Relaxed surfaces of MgSnO3 (R-3)

Miller indices refer to the conventional cell with roughly a = 5.3 Å, c = 14.1 Å. A slab's termination, or an adsorbate's site, needn't be the most stable one. Unless it was free, the lattice is the bulk crystal's, which may come from another functional.

A (0001) slab (10 Mg, 30 O and 10 Sn atoms), relaxed in r2SCAN with the first 20 atoms held:
50
Lattice="5.2651 0 0 -2.6326 4.5597 0 0 0 37.1694" pbc="T T F"
Sn 0 0 14.151
O 3.445 0.163 15.041
O 1.051 1.495 15.041
O 3.402 2.902 15.041
Mg 0 3.04 15.906
Mg 2.633 1.52 16.562
O -0.769 1.658 17.427
O 1.581 3.065 17.427
O -0.812 4.397 17.427
Sn 0 0 18.317
Sn 0 3.04 18.852
O 0.769 1.382 19.742
O -1.82 3.203 19.742
O 1.051 4.535 19.742
Mg 2.633 1.52 20.607
Mg 0 0 21.263
O 1.864 0.138 22.128
O 4.214 1.545 22.128
O 1.82 2.877 22.128
Sn 0 3.04 23.018
Mg 0 0 7.709
O 1.87 0.066 8.012
O 4.273 1.586 8.012
O 1.755 2.908 8.012
Sn 0 3.04 8.978
Sn 2.633 1.52 9.289
O 0.842 1.654 10.318
O -1.621 3.004 10.318
O 0.779 4.461 10.318
Mg 0 0 11.22
Mg 0 3.04 11.872
O 1.582 0.019 12.729
O 4.458 1.36 12.729
O 1.858 3.18 12.729
Sn 2.633 1.52 13.611
Sn 2.633 1.52 23.558
O 0.807 1.679 24.441
O -1.582 3.021 24.441
O 0.774 4.419 24.441
Mg 0 0 25.298
Mg 0 3.04 25.95
O 1.621 0.036 26.852
O 4.424 1.386 26.852
O 1.853 3.138 26.852
Sn 2.633 1.52 27.88
Sn 0 0 28.191
O 3.51 0.132 29.158
O 0.992 1.454 29.158
O 3.396 2.974 29.158
Mg 0 3.04 29.461
